Relaxed structures: Ru6Cd5P

Hydrostatic pressure was applied to Ru6Cd5P. The atoms and the lattice relaxed at each pressure.

Ru6Cd5P (Immm), spin-polarized, relaxed in HSE06 (doubtful):
{"group": "Immm", "cell": {"a": 4.459, "b": 6.625, "c": 13.141}, "sites": [["Cd", "2b", 0, 0.5, 0.5], ["Cd", "4i", 0, 0, 0.1593], ["Cd", "4j", 0, 0.5, 0.2013], ["P", "2c", 0, 0, 0.5], ["Ru", "4g", 0, 0.3106, 0], ["Ru", "8l", 0, 0.2085, 0.3609]]}

Ru6Cd5P (Immm), at 5 GPa, spin-polarized, relaxed in r2SCAN:
{"group": "Immm", "cell": {"a": 4.363, "b": 6.558, "c": 13.019}, "sites": [["Cd", "2b", 0, 0.5, 0.5], ["Cd", "4i", 0, 0, 0.1592], ["Cd", "4j", 0, 0.5, 0.1991], ["P", "2c", 0, 0, 0.5], ["Ru", "4g", 0, 0.3106, 0], ["Ru", "8l", 0, 0.2136, 0.3572]]}

Ru6Cd5P (Immm), at 5 GPa, spin-polarized, relaxed in PBEsol:
{"group": "Immm", "cell": {"a": 4.303, "b": 6.513, "c": 12.965}, "sites": [["Cd", "2b", 0, 0.5, 0.5], ["Cd", "4i", 0, 0, 0.1585], ["Cd", "4j", 0, 0.5, 0.1991], ["P", "2c", 0, 0, 0.5], ["Ru", "4g", 0, 0.3133, 0], ["Ru", "8l", 0, 0.2142, 0.3561]]}

Ru6Cd5P (Immm), at 5 GPa, spin-polarized, relaxed in HSE06:
{"group": "Immm", "cell": {"a": 4.381, "b": 6.57, "c": 12.961}, "sites": [["Cd", "2b", 0, 0.5, 0.5], ["Cd", "4i", 0, 0, 0.1596], ["Cd", "4j", 0, 0.5, 0.2002], ["P", "2c", 0, 0, 0.5], ["Ru", "4g", 0, 0.3108, 0], ["Ru", "8l", 0, 0.2115, 0.3587]]}

Ru6Cd5P (Immm), at 10 GPa, spin-polarized, relaxed in r2SCAN:
{"group": "Immm", "cell": {"a": 4.326, "b": 6.5, "c": 12.888}, "sites": [["Cd", "2b", 0, 0.5, 0.5], ["Cd", "4i", 0, 0, 0.1591], ["Cd", "4j", 0, 0.5, 0.1979], ["P", "2c", 0, 0, 0.5], ["Ru", "4g", 0, 0.3087, 0], ["Ru", "8l", 0, 0.2152, 0.3558]]}

Ru6Cd5P (Immm), at 10 GPa, spin-polarized, relaxed in PBEsol:
{"group": "Immm", "cell": {"a": 4.271, "b": 6.459, "c": 12.832}, "sites": [["Cd", "2b", 0, 0.5, 0.5], ["Cd", "4i", 0, 0, 0.1583], ["Cd", "4j", 0, 0.5, 0.1978], ["P", "2c", 0, 0, 0.5], ["Ru", "4g", 0, 0.3105, 0], ["Ru", "8l", 0, 0.2156, 0.3547]]}

Ru6Cd5P (Immm), at 10 GPa, spin-polarized, relaxed in HSE06:
{"group": "Immm", "cell": {"a": 4.338, "b": 6.516, "c": 12.826}, "sites": [["Cd", "2b", 0, 0.5, 0.5], ["Cd", "4i", 0, 0, 0.1593], ["Cd", "4j", 0, 0.5, 0.1991], ["P", "2c", 0, 0, 0.5], ["Ru", "4g", 0, 0.3094, 0], ["Ru", "8l", 0, 0.2133, 0.3574]]}

Ru6Cd5P (Immm), at 20 GPa, spin-polarized, relaxed in r2SCAN:
{"group": "Immm", "cell": {"a": 4.266, "b": 6.402, "c": 12.684}, "sites": [["Cd", "2b", 0, 0.5, 0.5], ["Cd", "4i", 0, 0, 0.1589], ["Cd", "4j", 0, 0.5, 0.1959], ["P", "2c", 0, 0, 0.5], ["Ru", "4g", 0, 0.3054, 0], ["Ru", "8l", 0, 0.2174, 0.3536]]}

Ru6Cd5P (Immm), at 20 GPa, spin-polarized, relaxed in PBEsol:
{"group": "Immm", "cell": {"a": 4.216, "b": 6.37, "c": 12.633}, "sites": [["Cd", "2b", 0, 0.5, 0.5], ["Cd", "4i", 0, 0, 0.1584], ["Cd", "4j", 0, 0.5, 0.1958], ["P", "2c", 0, 0, 0.5], ["Ru", "4g", 0, 0.3064, 0], ["Ru", "8l", 0, 0.2179, 0.3528]]}

Ru6Cd5P (Immm), at 20 GPa, spin-polarized, relaxed in HSE06:
{"group": "Immm", "cell": {"a": 4.272, "b": 6.414, "c": 12.631}, "sites": [["Cd", "2b", 0, 0.5, 0.5], ["Cd", "4i", 0, 0, 0.1591], ["Cd", "4j", 0, 0.5, 0.1974], ["P", "2c", 0, 0, 0.5], ["Ru", "4g", 0, 0.3068, 0], ["Ru", "8l", 0, 0.2157, 0.3553]]}
